Relaxed crystal structures

BaInO2Cl (P-6m2), relaxed in r2SCAN:
{"group": "P-6m2", "cell": {"a": 4.499, "c": 6.599}, "sites": [["Ba", "1a", 0, 0, 0], ["Cl", "1b", 0, 0, 0.5], ["In", "1d", "1/3", "2/3", 0.5], ["O", "2h", "1/3", "2/3", 0.2027]]}

BaInO2Cl (P63/mmc), relaxed in r2SCAN:
{"group": "P6_3/mmc", "cell": {"a": 4.571, "c": 12.625}, "sites": [["Ba", "2a", 0, 0, 0], ["Cl", "2b", 0, 0, 0.25], ["In", "2c", "1/3", "2/3", 0.25], ["O", "4f", "1/3", "2/3", 0.0947]]}

BaIn2Cl6 (P-6c2), relaxed in r2SCAN:
{"group": "P-6c2", "cell": {"a": 7.237, "c": 13.41}, "sites": [["In", "2a", 0, 0, 0], ["In", "2e", "2/3", "1/3", 0], ["Ba", "2d", "1/3", "2/3", 0.25], ["Cl", "12l", 0.2734, 0.2942, 0.1114]]}
